Relaxed crystal structures

BiIrO3 (P6322), relaxed in r2SCAN+rVV10:
{"group": "P6_322", "cell": {"a": 5.271, "c": 5.795}, "sites": [["Bi", "2c", "1/3", "2/3", 0.25], ["Ir", "2b", 0, 0, 0.25], ["O", "6g", 0.7185, 0, 0]]}

BiIrO3 (Pnma), relaxed in r2SCAN+rVV10:
{"group": "Pnma", "cell": {"a": 5.943, "b": 7.705, "c": 5.319}, "sites": [["Bi", "4c", 0.0664, 0.25, 0.9769], ["Ir", "4b", 0, 0, 0.5], ["O", "4c", 0.4537, 0.25, 0.1287], ["O", "8d", 0.3178, 0.0344, 0.6626]]}

BiIrO3 (R-3), relaxed in r2SCAN+rVV10:
{"group": "R-3", "cell": {"a": 5.501, "c": 16.243}, "sites": [["Bi", "6c", 0, 0, 0.3832], ["Ir", "6c", 0, 0, 0.1655], ["O", "18f", 0.3309, 0.0272, 0.231]]}

BiIrO3 (P21/m), relaxed in r2SCAN+rVV10:
{"group": "P2_1/m", "cell": {"a": 7.332, "b": 7.209, "c": 12.66, "beta": 98.09}, "sites": [["Ir", "2a", 0, 0, 0], ["Bi", "2b", 0.5, 0, 0], ["Ir", "2e", 0.2915, 0.25, 0.1992], ["Ir", "2e", 0.7954, 0.25, 0.204], ["Bi", "2e", 0.305, 0.75, 0.2151], ["Bi", "2e", 0.8119, 0.75, 0.2138], ["Ir", "4f", 0.5961, 0.0042, 0.4281], ["Bi", "4f", 0.131, 0.0291, 0.4119], ["O", "2e", 0.0094, 0.75, 0.0671], ["O", "2e", 0.0588, 0.25, 0.2596], ["O", "2e", 0.5308, 0.25, 0.1365], ["O", "2e", 0.6889, 0.25, 0.4543], ["O", "2e", 0.5556, 0.75, 0.3614], ["O", "2e", 0.5328, 0.75, 0.1177], ["O", "2e", 0.0894, 0.75, 0.3516], ["O", "4f", 0.2327, 0.0433, 0.0976], ["O", "4f", 0.8173, 0.046, 0.1004], ["O", "4f", 0.348, 0.0444, 0.3051], ["O", "4f", 0.7728, 0.0348, 0.3]]}

BiIrO3 (P21/c), no spin, relaxed in r2SCAN+rVV10:
{"group": "P2_1/c", "cell": {"a": 43.48, "b": 4.559, "c": 5.485, "beta": 92.99}, "sites": [["Ir", "4e", 0.0064, 0.2411, 0.1255], ["Ir", "4e", 0.0589, 0.005, 0.1633], ["Ir", "4e", 0.1195, -0.0015, 0.8565], ["Ir", "4e", 0.1779, 0.0037, 0.5449], ["Bi", "4e", 0.2438, 0.0042, 0.2055], ["Bi", "4e", 0.315, 0.5174, 0.245], ["Bi", "4e", 0.3899, 0.483, 0.6331], ["Bi", "4e", 0.4625, 1.0167, 0.6631], ["O", "4e", 0.0422, 0.7046, 0.941], ["O", "4e", 0.078, 0.3063, 0.382], ["O", "4e", 0.1029, 0.6922, 0.6444], ["O", "4e", 0.1368, 0.3129, 0.0668], ["O", "4e", 0.1607, 0.6893, 0.333], ["O", "4e", 0.1954, 0.3028, 0.7624], ["O", "4e", 0.2218, 0.8531, 0.5378], ["O", "4e", 0.2787, 0.7568, 0.428], ["O", "4e", 0.3346, 0.6002, 0.614], ["O", "4e", 0.3703, 0.3996, 0.2643], ["O", "4e", 0.4262, 0.2501, 0.4474], ["O", "4e", 0.4822, 0.1013, 0.3111]]}

BiIrO3 (Fd-3m), relaxed in r2SCAN+rVV10:
{"group": "Fd-3m", "origin": 2, "cell": {"a": 10.196}, "sites": [["Ir", "16c", 0, 0, 0], ["Bi", "16d", 0.5, 0.5, 0.5], ["O", "48f", 0.3315, 0.125, 0.125]]}

BiIrO3 (Pn-3), relaxed in r2SCAN+rVV10:
{"group": "Pn-3", "origin": 2, "cell": {"a": 9.208}, "sites": [["Bi", "8e", 0.3991, 0.3991, 0.3991], ["Bi", "4b", 0, 0, 0], ["Ir", "12g", 0.4033, 0.75, 0.25], ["O", "12f", 0.5852, 0.25, 0.25], ["O", "24h", 0.5819, 0.2472, 0.5354]]}

BiIrO3 (Pc), relaxed in r2SCAN+rVV10:
{"group": "Pc", "cell": {"a": 43.157, "b": 4.589, "c": 5.504, "beta": 88.17}, "sites": [["Ir", "2a", 0.0158, 0.9969, 0.3677], ["Ir", "2a", 1.0064, 0.5119, 1.1229], ["Ir", "2a", 0.0694, 0.7544, 0.3567], ["Ir", "2a", 0.129, 0.7511, 1.0076], ["Ir", "2a", 0.1878, 0.7504, 0.6544], ["Ir", "2a", 0.2467, 0.75, 0.3003], ["Ir", "2a", 0.3055, 0.7492, 0.9463], ["Ir", "2a", 0.3641, 0.7542, 0.5932], ["Bi", "2a", 0.4305, 0.7506, 0.2094], ["Bi", "2a", 0.5022, 0.2674, 0.205], ["Bi", "2a", 0.5774, 0.23, 0.5437], ["Bi", "2a", 0.6505, 0.7667, 0.5206], ["Bi", "2a", 0.7257, 0.7302, 0.144], ["Bi", "2a", 0.7987, 0.2657, 0.1304], ["Bi", "2a", 0.8738, 0.2328, 0.4678], ["Bi", "2a", 0.9499, 0.8224, 0.4784], ["O", "2a", 0.0521, 0.4607, 1.1409], ["O", "2a", 0.0879, 0.0522, 0.5637], ["O", "2a", 0.1118, 0.441, 0.8073], ["O", "2a", 0.1467, 0.06, 0.2071], ["O", "2a", 0.1702, 0.4383, 0.4561], ["O", "2a", 0.2055, 0.0614, 0.8526], ["O", "2a", 0.229, 0.4384, 1.1024], ["O", "2a", 0.2643, 0.0623, 0.4982], ["O", "2a", 0.2879, 0.4378, 0.7485], ["O", "2a", 0.3227, 0.0647, 0.1429], ["O", "2a", 0.3469, 0.4409, 0.3923], ["O", "2a", 0.3814, 0.052, 0.7994], ["O", "2a", 0.408, 0.6029, 0.556], ["O", "2a", 0.465, 0.5041, 0.4094], ["O", "2a", 0.5213, 0.3509, 0.5599], ["O", "2a", 0.5571, 0.1477, 0.1891], ["O", "2a", 0.6133, -0.0022, 0.3324], ["O", "2a", 0.6697, 0.8519, 0.1566], ["O", "2a", 0.7054, 0.647, 0.5084], ["O", "2a", 0.7616, 0.4981, 0.3374], ["O", "2a", 0.8181, 0.3545, 0.4837], ["O", "2a", 0.8533, 0.1416, 0.1162], ["O", "2a", 0.9089, 0.9702, 0.2679], ["O", "2a", 0.9588, 0.6148, 0.1199]]}

BiIrO3 (C2/c), no spin, relaxed in r2SCAN+rVV10:
{"group": "C2/c", "cell": {"a": 86.255, "b": 4.615, "c": 5.466, "beta": 92.44}, "sites": [["Ir", "4a", 0, 0, 0], ["Ir", "4e", 0, 0.4981, 0.25], ["Ir", "8f", 0.1765, 0.7531, 0.8046], ["Ir", "8f", 0.2058, 0.7492, 0.4834], ["Ir", "8f", 0.2353, 0.7499, 0.161], ["Bi", "8f", 0.0342, 0.7445, 0.7159], ["Bi", "8f", 0.0702, 0.2316, 0.7391], ["Bi", "8f", 0.1079, 0.2713, 0.1244], ["Bi", "8f", 0.1437, 0.7538, 0.1549], ["O", "8f", 0.0231, 0.9144, 0.034], ["O", "8f", 0.0515, 1.0052, 0.9255], ["O", "8f", 0.0797, 0.153, 0.11], ["O", "8f", 0.0978, 0.3494, 0.7537], ["O", "8f", 0.1259, 0.5092, 0.9364], ["O", "8f", 0.1544, 0.6062, 0.8157], ["O", "8f", 0.1678, 0.053, 0.5897], ["O", "8f", 0.1852, 0.4394, 0.0137], ["O", "8f", 0.1973, 0.0663, 0.2788], ["O", "8f", 0.2146, 0.4365, 0.6893], ["O", "8f", 0.2265, 0.0636, 0.9548], ["O", "8f", 0.2441, 0.4369, 0.3672]]}

BiIrO3 (P3m1), no spin, relaxed in r2SCAN+rVV10:
{"group": "P3m1", "cell": {"a": 7.266, "c": 21.679}, "sites": [["Ir", "3d", 0.5002, 0.4998, 0], ["Ir", "3d", 0.1671, 0.8329, 0.2738], ["Ir", "3d", 0.8329, 0.1671, 0.7259], ["Ir", "1b", "1/3", "2/3", 0.1367], ["Ir", "1c", "2/3", "1/3", 0.8628], ["Ir", "1a", 0, 0, 0.4047], ["Ir", "3d", 0.8724, 0.1276, 0.4988], ["Bi", "1a", 0, 0, 0.0014], ["Bi", "1c", "2/3", "1/3", 0.2804], ["Bi", "1b", "1/3", "2/3", 0.7256], ["Bi", "3d", 0.8323, 0.1677, 0.1387], ["Bi", "3d", 0.1664, 0.8336, 0.863], ["Bi", "3d", 0.502, 0.498, 0.4285], ["Bi", "3d", 0.508, 0.492, 0.5934], ["O", "3d", 0.4716, 0.5284, 0.0909], ["O", "3d", 0.5292, 0.4708, 0.909], ["O", "3d", 0.8041, 0.1959, 0.0228], ["O", "3d", 0.1958, 0.8042, 0.9773], ["O", "3d", 0.1364, 0.8636, 0.3618], ["O", "3d", 0.8434, 0.1566, 0.6328], ["O", "3d", 0.8628, 0.1372, 0.2525], ["O", "3d", 0.1376, 0.8624, 0.7467], ["O", "3d", 0.1963, 0.8037, 0.1832], ["O", "3d", 0.8063, 0.1937, 0.8172], ["O", "3d", 0.4714, 0.5286, 0.2943], ["O", "3d", 0.5273, 0.4727, 0.706], ["O", "1a", 0, 0, 0.1047], ["O", "1a", 0, 0, 0.8984], ["O", "1c", "2/3", "1/3", 0.1771], ["O", "1b", "1/3", "2/3", 0.8269], ["O", "1c", "2/3", "1/3", 0.3859], ["O", "1b", "1/3", "2/3", 0.6186], ["O", "3d", 0.1838, 0.8162, 0.5072]]}

BiIrO3 (C2/c), relaxed in r2SCAN+rVV10:
{"group": "C2/c", "cell": {"a": 85.603, "b": 4.595, "c": 5.557, "beta": 91.23}, "sites": [["Ir", "4b", 0, 0.5, 0], ["Ir", "4e", 0, -0.0065, 0.25], ["Ir", "8f", 0.1763, 0.7553, 0.8204], ["Ir", "8f", 0.2057, 0.7492, 0.4928], ["Ir", "8f", 0.2352, 0.7499, 0.1643], ["Bi", "8f", 0.0303, 0.8294, 0.708], ["Bi", "8f", 0.0687, 0.2285, 0.7762], ["Bi", "8f", 0.1065, 0.2642, 0.1428], ["Bi", "8f", 0.1426, 0.7463, 0.1737], ["O", "8f", 0.024, 0.5557, 0.0079], ["O", "8f", 0.0517, 0.943, 0.9506], ["O", "8f", 0.0795, 0.1366, 0.1317], ["O", "8f", 0.0971, 0.3564, 0.7853], ["O", "8f", 0.1257, 0.4995, 0.9591], ["O", "8f", 0.1544, 0.601, 0.8404], ["O", "8f", 0.1677, 0.0505, 0.6056], ["O", "8f", 0.1849, 0.4422, 0.0299], ["O", "8f", 0.1972, 0.0634, 0.2876], ["O", "8f", 0.2145, 0.4385, 0.6991], ["O", "8f", 0.2265, 0.0617, 0.958], ["O", "8f", 0.244, 0.4387, 0.3705]]}

BiIrO3 (Cc), relaxed in r2SCAN+rVV10:
{"group": "Cc", "cell": {"a": 87.157, "b": 4.609, "c": 5.462, "beta": 88.8}, "sites": [["Ir", "4a", 0.0076, 0.963, 0.3677], ["Ir", "4a", 0.0025, 0.4571, 0.1639], ["Ir", "4a", 0.0342, 0.7552, 0.3652], ["Ir", "4a", 0.0638, 0.7509, 0.0215], ["Ir", "4a", 0.0929, 0.7505, 0.6719], ["Ir", "4a", 0.1221, 0.75, 0.3207], ["Ir", "4a", 0.1512, 0.7492, 0.9689], ["Ir", "4a", 0.1802, 0.7522, 0.6184], ["Bi", "4a", 0.2125, 0.7574, 0.2336], ["Bi", "4a", 0.2479, 0.2722, 0.2239], ["Bi", "4a", 0.2851, 0.2352, 0.5717], ["Bi", "4a", 0.3213, 0.7718, 0.5708], ["Bi", "4a", 0.3585, 0.7359, 0.198], ["Bi", "4a", 0.3947, 0.2713, 0.1749], ["Bi", "4a", 0.4318, 0.2392, 0.523], ["Bi", "4a", 0.4677, 0.761, 0.5258], ["O", "4a", 0.0255, 0.4626, 0.1486], ["O", "4a", 0.0434, 0.0516, 0.5741], ["O", "4a", 0.0552, 0.4415, 0.8212], ["O", "4a", 0.0726, 0.0604, 0.2216], ["O", "4a", 0.0842, 0.4372, 0.4736], ["O", "4a", 0.1017, 0.0624, 0.8699], ["O", "4a", 0.1133, 0.4376, 0.1227], ["O", "4a", 0.1308, 0.0632, 0.5184], ["O", "4a", 0.1425, 0.4367, 0.7716], ["O", "4a", 0.1597, 0.0664, 0.1649], ["O", "4a", 0.1716, 0.4394, 0.4178], ["O", "4a", 0.189, 0.0523, 0.8251], ["O", "4a", 0.2022, 0.607, 0.5849], ["O", "4a", 0.2306, 0.5141, 0.4321], ["O", "4a", 0.2583, 0.3519, 0.5841], ["O", "4a", 0.2761, 0.1509, 0.2113], ["O", "4a", 0.304, 1.0058, 0.37], ["O", "4a", 0.3318, 0.853, 0.2043], ["O", "4a", 0.3495, 0.65, 0.5639], ["O", "4a", 0.3775, 0.5063, 0.387], ["O", "4a", 0.4052, 0.3537, 0.5343], ["O", "4a", 0.423, 0.1499, 0.1632], ["O", "4a", 0.4511, 0.0064, 0.3252], ["O", "4a", 0.4792, 0.887, 0.1791]]}

Bi4Ir3O12 (P21/c), no spin, relaxed in r2SCAN+rVV10:
{"group": "P2_1/c", "cell": {"a": 40.451, "b": 4.638, "c": 5.487, "beta": 90.63}, "sites": [["Ir", "4e", 0.0312, 0, 0.8312], ["Ir", "4e", 0.0937, -0.0008, 0.4933], ["Ir", "4e", 0.1558, 0.0038, 0.1565], ["Bi", "4e", 0.226, 0.0007, 0.7898], ["Bi", "4e", 0.3022, 0.5208, 0.8053], ["Bi", "4e", 0.3822, 0.4796, 0.1711], ["Bi", "4e", 0.46, 0.02, 0.1767], ["O", "4e", 0.0127, 0.6864, 0.6298], ["O", "4e", 0.0497, 0.314, 0.0326], ["O", "4e", 0.0752, 0.6863, 0.2918], ["O", "4e", 0.1117, 0.316, 0.6936], ["O", "4e", 0.1377, 0.6897, 0.9517], ["O", "4e", 0.1742, 0.3025, 0.3673], ["O", "4e", 0.2027, 0.8558, 0.1333], ["O", "4e", 0.2633, 0.7572, -0.0002], ["O", "4e", 0.3231, 0.6018, 0.1687], ["O", "4e", 0.3613, 0.398, 0.8078], ["O", "4e", 0.4211, 0.2504, 0.9734], ["O", "4e", 0.481, 0.1032, 0.8176]]}

BiIrO3 (Cmcm), relaxed in r2SCAN+rVV10:
{"group": "Cmcm", "cell": {"a": 3.32, "b": 9.869, "c": 7.466}, "sites": [["Bi", "4c", 0, 0.2554, 0.25], ["Ir", "4a", 0, 0, 0], ["O", "4c", 0, 0.915, 0.25], ["O", "8f", 0, 0.3728, 0.5247]]}
